Relaxed surfaces of CdCl2 (P42/mnm)

Miller indices refer to the conventional cell with roughly a = 6.2 Å, c = 3.9 Å. A slab's termination, or an adsorbate's site, needn't be the most stable one. Unless it was free, the lattice is the bulk crystal's, which may come from another functional.

A (110) slab (8 Cd and 16 Cl atoms), relaxed in r2SCAN+rVV10:
24
Lattice="3.924 0 0 0 8.7368 0 0 0 30.9332" pbc="T T F"
Cl 0 0 7.083
Cd 1.962 0 8.675
Cl 1.962 2.72 8.728
Cl 1.962 6.016 8.728
Cd 0 4.368 9.117
Cl 0 0 10.524
Cl 0 4.368 11.668
Cd 0 0 13.112
Cl 1.962 1.732 13.253
Cl 1.962 7.005 13.253
Cd 1.962 4.368 13.435
Cl 0 4.368 15.118
Cl 0 0 15.815
Cd 1.962 0 17.498
Cl 1.962 2.636 17.68
Cl 1.962 6.101 17.68
Cd 0 4.368 17.821
Cl 0 0 19.266
Cl 0 4.368 20.409
Cd 0 0 21.816
Cl 1.962 1.648 22.205
Cl 1.962 7.089 22.205
Cd 1.962 4.368 22.258
Cl 0 4.368 23.85

A (100) slab (6 Cd and 12 Cl atoms), relaxed in r2SCAN+rVV10:
18
Lattice="3.924 0 0 0 6.1779 0 0 0 32.2627" pbc="T T F"
Cl 0 4.139 7.252
Cd 1.962 3.181 8.532
Cl 0 1.53 9.336
Cl 1.962 4.749 10.603
Cd 0 0.081 11.517
Cl 1.962 1.524 12.486
Cl 0 4.617 13.629
Cd 1.962 3.171 14.593
Cl 0 1.731 15.566
Cl 1.962 4.82 16.697
Cd 0 0.082 17.67
Cl 1.962 1.528 18.633
Cl 0 4.613 19.777
Cd 1.962 3.17 20.745
Cl 0 1.66 21.66
Cl 1.962 4.619 22.927
Cd 0 0.093 23.731
Cl 1.962 1.051 25.01

A (101) slab (10 Cd and 20 Cl atoms), relaxed in r2SCAN+rVV10:
30
Lattice="6.1779 0 0 0 7.3187 0 0 0 29.6344" pbc="T T F"
Cl 5.737 0.432 7.226
Cl 3.53 4.092 7.226
Cd 4.786 2.366 8.484
Cd 4.48 6.025 8.484
Cl 2.669 0.682 9.024
Cl 0.42 4.342 9.024
Cl 5.33 1.73 10.908
Cl 3.937 5.39 10.908
Cd 3.065 0.469 11.575
Cd 0.024 4.129 11.575
Cl 2.151 2.79 12.379
Cl 0.938 6.449 12.379
Cl 4.017 0.337 14.019
Cl 5.249 3.996 14.019
Cd 3.089 2.652 14.817
Cd 0 6.312 14.817
Cl 0.928 1.308 15.615
Cl 2.16 4.968 15.615
Cl 4.027 2.515 17.256
Cl 5.24 6.174 17.256
Cd 6.154 1.176 18.059
Cd 3.113 4.835 18.059
Cl 0.848 3.574 18.726
Cl 2.241 7.234 18.726
Cl 5.758 0.963 20.61
Cl 3.509 4.622 20.61
Cd 1.392 2.939 21.15
Cd 1.697 6.598 21.15
Cl 2.648 1.213 22.408
Cl 0.441 4.872 22.408

A (211) slab (10 Cd and 20 Cl atoms), relaxed in r2SCAN+rVV10 with the first 8 atoms held:
30
Lattice="7.3187 0 0 3.111 9.0582 0 0 0 24.7837" pbc="T T F"
Cl 5.192 0.73 10.817
Cl 6.245 7.169 11.708
Cl 2.586 6.725 12.184
Cd 3.111 0.631 12.392
Cd 4.666 5.161 12.392
Cl 6.747 3.596 12.6
Cl 3.088 3.152 13.076
Cl 1.03 0.533 13.967
Cl 3.083 2.856 6.771
Cl 6.886 1.78 7.72
Cl 6.527 8.067 7.835
Cd 1.87 0.887 7.929
Cd 2.876 4.817 8.188
Cl 2.907 7.284 8.34
Cl 7.924 4.896 9.289
Cd 8.102 7.432 9.847
Cl 4.559 4.206 9.961
Cd 6.733 2.708 10.147
Cl 1.655 1.41 10.419
Cl 7.678 8.911 14.365
Cd 9.919 7.613 14.637
Cl 4.774 6.115 14.823
Cd 1.231 2.889 14.936
Cl 8.728 5.425 15.495
Cl 6.426 3.037 16.444
Cd 6.457 5.504 16.596
Cd 4.352 0.376 16.855
Cl 2.806 2.254 16.949
Cl 9.766 8.541 17.064
Cl 6.25 7.465 18.013

A (210) slab (10 Cd and 20 Cl atoms), relaxed in r2SCAN+rVV10 with the first 13 atoms held:
30
Lattice="3.924 0 0 0 13.8141 0 0 0 28.9934" pbc="T T F"
Cd 1.962 6.907 11.588
Cl 1.962 9.416 12.425
Cl 0 1.927 12.716
Cd 0 11.051 12.97
Cl 0 6.362 13.224
Cl 1.962 12.687 13.515
Cd 1.962 1.381 14.351
Cl 1.962 3.89 15.187
Cl 0 10.215 15.478
Cd 0 5.526 15.733
Cl 0 0.836 15.987
Cl 1.962 7.161 16.278
Cd 1.962 9.67 17.114
Cl 0 12.322 7.184
Cd 1.962 12.422 8.774
Cl 1.962 1.233 9.261
Cl 0 7.356 10.006
Cd 0 2.674 10.264
Cl 1.962 4.311 10.483
Cl 0 12.006 10.505
Cl 0 4.604 18.207
Cl 1.962 12.131 18.171
Cd 0 0.041 18.441
Cl 0 9.109 18.722
Cl 1.962 1.436 19.295
Cd 1.962 4.204 20.01
Cl 1.962 6.718 20.865
Cd 0 8.442 21.254
Cl 0 3.58 21.483
Cl 1.962 9.834 22.071

A (310) slab (12 Cd and 24 Cl atoms), relaxed in r2SCAN+rVV10 with the first 18 atoms held:
36
Lattice="3.924 0 0 0 19.5362 0 0 0 28.4146" pbc="T T F"
Cl 0 5.09 11.457
Cd 1.962 0 11.868
Cd 0 9.768 11.868
Cl 0 14.446 12.28
Cl 1.962 11.31 12.639
Cl 1.962 2.365 13.051
Cl 0 18.765 13.41
Cd 0 3.907 13.822
Cd 1.962 13.675 13.822
Cl 0 8.585 14.233
Cl 1.962 5.449 14.593
Cl 1.962 16.041 15.004
Cl 0 12.904 15.364
Cd 1.962 7.814 15.775
Cd 0 17.583 15.775
Cl 0 2.725 16.187
Cl 1.962 19.124 16.546
Cl 1.962 10.18 16.958
Cl 1.962 0.447 6.966
Cd 0 1.745 7.932
Cl 0 6.638 8.414
Cl 1.962 3.433 8.472
Cl 1.962 14.338 8.894
Cd 1.962 5.766 9.757
Cd 0 15.585 9.901
Cl 0 0.822 10.372
Cl 1.962 17.25 10.531
Cl 1.962 8.603 10.733
Cl 0 7.172 17.297
Cd 0 11.693 17.608
Cd 1.962 1.929 17.756
Cl 0 16.206 18.057
Cl 1.962 12.909 18.869
Cl 0 1.617 19.337
Cd 1.962 15.459 19.681
Cl 0 15.304 21.267

A (210) slab (20 Cd and 40 Cl atoms), relaxed in r2SCAN+rVV10 with the first 22 atoms held:
60
Lattice="7.848 0 0 0 13.8141 0 0 0 28.1941" pbc="T T F"
Cl 0 6.362 11.588
Cl 3.924 6.362 11.588
Cl 1.962 12.687 11.879
Cl 5.886 12.687 11.879
Cd 1.962 1.381 12.716
Cd 5.886 1.381 12.716
Cl 1.962 3.89 13.552
Cl 5.886 3.89 13.552
Cl 0 10.215 13.843
Cl 3.924 10.215 13.843
Cd 0 5.526 14.097
Cd 3.924 5.526 14.097
Cl 0 0.836 14.351
Cl 3.924 0.836 14.351
Cl 1.962 7.161 14.642
Cl 5.886 7.161 14.642
Cd 1.962 9.67 15.478
Cd 5.886 9.67 15.478
Cl 1.962 12.179 16.315
Cl 5.886 12.179 16.315
Cl 0 4.689 16.606
Cl 3.924 4.689 16.606
Cl 5.886 1.568 7.476
Cl 1.962 1.226 7.707
Cl 0.028 7.47 8.324
Cl 3.896 7.47 8.324
Cd 3.982 2.796 8.603
Cd 7.79 2.796 8.603
Cl 1.962 4.367 8.753
Cl 4.082 11.884 8.883
Cl 7.69 11.884 8.883
Cd 1.962 13.005 9.171
Cl 5.886 4.392 9.287
Cd 5.886 6.985 9.801
Cd 1.962 6.959 9.894
Cl 1.962 9.433 10.921
Cl 0.031 1.733 10.961
Cl 3.893 1.733 10.961
Cl 5.886 9.264 11.083
Cd 4.003 10.957 11.269
Cd 7.769 10.957 11.269
Cd 0.079 0.095 16.925
Cd 3.845 0.095 16.925
Cl 1.962 1.787 17.111
Cl 3.955 9.318 17.233
Cl 7.817 9.318 17.233
Cl 5.886 1.618 17.273
Cd 5.886 4.092 18.3
Cd 1.962 4.066 18.393
Cl 1.962 6.66 18.907
Cd 5.886 11.861 19.023
Cl 0.158 12.982 19.311
Cl 3.766 12.982 19.311
Cl 5.886 6.684 19.442
Cd 0.058 8.255 19.591
Cd 3.866 8.255 19.591
Cl 3.952 3.581 19.87
Cl 7.82 3.581 19.87
Cl 5.886 9.825 20.487
Cl 1.962 9.483 20.718

A (310) slab (24 Cd and 48 Cl atoms), relaxed in r2SCAN+rVV10 with the first 28 atoms held:
72
Lattice="7.848 0 0 0 19.5362 0 0 0 26.1017" pbc="T T F"
Cd 1.962 5.861 11.097
Cd 5.886 5.861 11.097
Cd 0 15.629 11.097
Cd 3.924 15.629 11.097
Cl 0 0.771 11.509
Cl 3.924 0.771 11.509
Cl 1.962 17.171 11.868
Cl 5.886 17.171 11.868
Cl 1.962 8.226 12.28
Cl 5.886 8.226 12.28
Cl 0 5.09 12.639
Cl 3.924 5.09 12.639
Cd 1.962 0 13.051
Cd 5.886 0 13.051
Cd 0 9.768 13.051
Cd 3.924 9.768 13.051
Cl 0 14.446 13.463
Cl 3.924 14.446 13.463
Cl 1.962 11.31 13.822
Cl 5.886 11.31 13.822
Cl 1.962 2.365 14.233
Cl 5.886 2.365 14.233
Cl 0 18.765 14.593
Cl 3.924 18.765 14.593
Cd 0 3.907 15.004
Cd 3.924 3.907 15.004
Cd 1.962 13.675 15.004
Cd 5.886 13.675 15.004
Cl 3.937 12.89 7.542
Cl 0.018 12.575 7.693
Cl 2.17 9.392 7.933
Cl 5.84 0.762 7.968
Cl 5.664 9.445 7.986
Cl 1.966 0.51 8.066
Cl 4.208 16.889 8.796
Cl 7.576 16.91 8.798
Cd 1.972 17.604 8.821
Cd 7.845 8.957 8.87
Cd 2.114 11.794 8.871
Cd 5.765 11.857 8.923
Cd 7.785 1.848 9.153
Cd 3.973 1.949 9.191
Cl 0.004 6.479 9.448
Cl 1.926 3.442 9.588
Cl 3.91 6.461 9.573
Cl 5.927 3.48 9.91
Cl 1.96 14.192 10.306
Cl 5.897 14.043 10.509
Cl 0.018 10.856 10.669
Cl 3.894 11.116 10.736
Cl 7.818 8.42 15.365
Cl 3.942 8.68 15.433
Cl 1.973 5.493 15.593
Cl 5.884 5.345 15.796
Cl 2.003 16.056 16.192
Cl 7.834 13.075 16.529
Cl 5.85 16.095 16.513
Cl 3.928 13.058 16.653
Cd 0.049 17.587 16.91
Cd 3.861 17.688 16.949
Cd 1.841 7.679 17.178
Cd 6.038 7.742 17.231
Cd 3.921 10.579 17.232
Cd 5.896 1.933 17.281
Cl 0.284 2.647 17.306
Cl 3.652 2.626 17.304
Cl 5.89 19.026 18.036
Cl 1.74 10.091 18.115
Cl 1.916 18.774 18.134
Cl 6.094 10.144 18.169
Cl 3.942 6.961 18.409
Cl 0.013 6.646 18.56

A (110) slab (12 Cd and 24 Cl atoms), relaxed in r2SCAN+rVV10 with the first 12 atoms held:
36
Lattice="3.924 0 0 0 8.7368 0 0 0 39.67" pbc="T T F"
Cl 0 0 15.927
Cd 1.962 0 17.651
Cl 1.962 2.644 17.651
Cd 0 4.368 17.651
Cl 1.962 6.092 17.651
Cl 0 0 19.375
Cl 0 4.368 20.295
Cd 0 0 22.019
Cl 1.962 1.724 22.019
Cd 1.962 4.368 22.019
Cl 1.962 7.013 22.019
Cl 0 4.368 23.743
Cl 0 0 7.157
Cl 1.962 2.721 8.693
Cl 1.962 6.016 8.693
Cd 1.962 0 8.754
Cd 0 4.368 9.048
Cl 0 0 10.602
Cl 0 4.368 11.604
Cd 0 0 13.224
Cl 1.962 1.733 13.298
Cd 1.962 4.368 13.347
Cl 1.962 7.004 13.298
Cl 0 4.368 15.03
Cl 0 0 24.64
Cd 1.962 0 26.323
Cl 1.962 2.635 26.372
Cd 0 4.368 26.446
Cl 1.962 6.102 26.372
Cl 0 0 28.066
Cl 0 4.368 29.068
Cd 0 0 30.622
Cd 1.962 4.368 30.916
Cl 1.962 1.647 30.977
Cl 1.962 7.09 30.977
Cl 0 4.368 32.513

A (100) slab (8 Cd and 16 Cl atoms), relaxed in r2SCAN+rVV10 with the first 8 atoms held:
24
Lattice="3.924 0 0 0 6.1779 0 0 0 38.4406" pbc="T T F"
Cl 0 1.87 15.806
Cl 1.962 4.959 16.457
Cd 0 0 17.676
Cl 1.962 1.219 18.895
Cl 0 4.308 19.546
Cd 1.962 3.089 20.765
Cl 0 1.87 21.984
Cl 1.962 4.959 22.635
Cl 0 4.009 7.159
Cd 1.962 3.102 8.475
Cl 0 1.486 9.35
Cl 1.962 4.693 10.512
Cd 0 6.166 11.487
Cl 1.962 1.345 12.577
Cl 0 4.433 13.492
Cd 1.962 3.089 14.582
Cd 0 0 23.859
Cl 1.962 1.344 24.949
Cl 0 4.433 25.863
Cd 1.962 3.077 26.954
Cl 0 1.604 27.928
Cl 1.962 4.575 29.091
Cd 0 0.013 29.966
Cl 1.962 0.92 31.281
